Relaxed structures: BaCdOS

The outermost plane of Ba on both faces of a (11-20) film of BaCdOS was replaced by Ca, Sr or Pb. The film has 32 atoms in its cell. They relaxed, at the in-plane lattice that an earlier step gave it.

A (11-20) film of BaCdOS, about 8 Å thick (on the ordered crystal's own axes), relaxed in PBEsol:
32
Lattice="12.243 0 0 0 7.2281 0 0 0 19.2598" pbc="T T F"
S 8.49 1.047 6.422
S 2.368 6.181 6.422
Ba 12.161 1.091 6.475
Ba 6.04 6.137 6.475
O 11.489 3.332 6.809
O 5.368 3.896 6.809
Cd 9.454 3.185 7.064
Cd 3.333 4.043 7.064
Cd 9.355 0.016 8.532
O 11.487 0.049 8.546
Cd 3.233 7.212 8.532
O 5.366 7.179 8.546
S 2.306 2.395 8.601
Ba 6.149 2.386 8.569
Ba 0.028 4.842 8.569
S 8.427 4.833 8.601
Ba 0.028 1.228 10.691
S 8.427 1.219 10.659
Cd 3.233 3.598 10.728
O 5.366 3.565 10.714
Cd 9.355 3.63 10.728
O 11.487 3.663 10.714
S 2.306 6.009 10.659
Ba 6.149 6.001 10.691
Cd 3.333 0.429 12.196
Cd 9.454 6.799 12.196
O 5.368 0.282 12.451
O 11.489 6.947 12.451
Ba 6.04 2.523 12.785
S 2.368 2.567 12.837
S 8.49 4.661 12.837
Ba 12.161 4.705 12.785

A (11-20) film of BaCdOS, about 8 Å thick (on the ordered crystal's own axes), with Ca for the outermost Ba, relaxed in PBEsol:
32
Lattice="12.243 0 0 0 7.2281 0 0 0 19.4149" pbc="T T F"
S 8.159 0.956 6.581
S 2.038 6.272 6.581
O 11.498 3.071 6.969
O 5.377 4.158 6.969
Ca 0.27 1.212 7.092
Cd 9.466 2.93 7.099
Cd 3.344 4.298 7.099
Ca 6.392 6.016 7.092
Cd 3.239 0.009 8.551
O 11.479 0.092 8.61
Ba 6.032 2.396 8.556
S 2.385 2.486 8.637
S 8.506 4.742 8.637
Ba 12.153 4.832 8.556
O 5.357 7.137 8.61
Cd 9.36 7.219 8.551
S 8.506 1.128 10.778
O 5.357 3.523 10.805
O 11.479 3.706 10.805
S 2.385 6.1 10.778
Ba 12.153 1.218 10.859
Cd 3.239 3.624 10.864
Cd 9.36 3.605 10.864
Ba 6.032 6.011 10.859
Cd 3.344 0.684 12.316
Ca 6.392 2.402 12.323
Ca 0.27 4.826 12.323
Cd 9.466 6.544 12.316
O 5.377 0.543 12.446
O 11.498 6.685 12.446
S 2.038 2.658 12.834
S 8.159 4.571 12.834

A (11-20) film of BaCdOS, about 8 Å thick (on the ordered crystal's own axes), with Sr for the outermost Ba, relaxed in PBEsol:
32
Lattice="12.243 0 0 0 7.2281 0 0 0 19.4149" pbc="T T F"
S 8.269 1.04 6.541
S 2.147 6.189 6.541
Sr 0.202 1.205 6.843
Sr 6.324 6.023 6.843
O 11.48 3.253 6.913
O 5.359 3.975 6.913
Cd 9.458 3.07 7.115
Cd 3.336 4.158 7.115
Cd 9.353 0.023 8.553
O 11.471 0.095 8.599
Ba 6.072 2.363 8.609
Ba 12.193 4.865 8.609
O 5.35 7.133 8.599
Cd 3.232 7.205 8.553
S 2.343 2.425 8.666
S 8.465 4.803 8.666
S 8.465 1.189 10.749
S 2.343 6.039 10.749
Ba 12.193 1.251 10.806
O 5.35 3.519 10.816
O 11.471 3.709 10.816
Ba 6.072 5.978 10.806
Cd 3.232 3.591 10.862
Cd 9.353 3.637 10.862
Cd 3.336 0.544 12.3
Cd 9.458 6.684 12.3
O 5.359 0.361 12.502
O 11.48 6.867 12.502
Sr 6.324 2.409 12.571
Sr 0.202 4.819 12.571
S 2.147 2.574 12.874
S 8.269 4.654 12.874

A (11-20) film of BaCdOS, about 8 Å thick (on the ordered crystal's own axes), with Pb for the outermost Ba, relaxed in PBEsol:
32
Lattice="12.243 0 0 0 7.2281 0 0 0 19.4149" pbc="T T F"
S 8.148 1.335 6.51
S 2.026 5.894 6.51
Pb 0.261 1.448 6.818
Pb 6.383 5.78 6.818
Cd 9.409 3.215 7.264
Cd 3.287 4.013 7.264
O 11.479 3.242 7.43
O 5.358 3.986 7.43
Cd 9.354 0.249 8.353
O 11.497 0.322 8.408
O 5.376 6.906 8.408
Cd 3.233 6.979 8.353
S 2.459 2.16 8.742
S 8.58 5.068 8.742
Ba 6.042 2.085 8.769
Ba 12.163 5.143 8.769
Ba 12.163 1.529 10.646
Ba 6.042 5.699 10.646
S 8.58 1.454 10.673
S 2.459 5.774 10.673
O 5.376 3.292 11.006
O 11.497 3.936 11.006
Cd 3.233 3.365 11.062
Cd 9.354 3.863 11.062
O 5.358 0.372 11.985
O 11.479 6.856 11.985
Cd 3.287 0.399 12.151
Cd 9.409 6.829 12.151
Pb 6.383 2.166 12.597
Pb 0.261 5.062 12.597
S 2.026 2.28 12.904
S 8.148 4.949 12.904
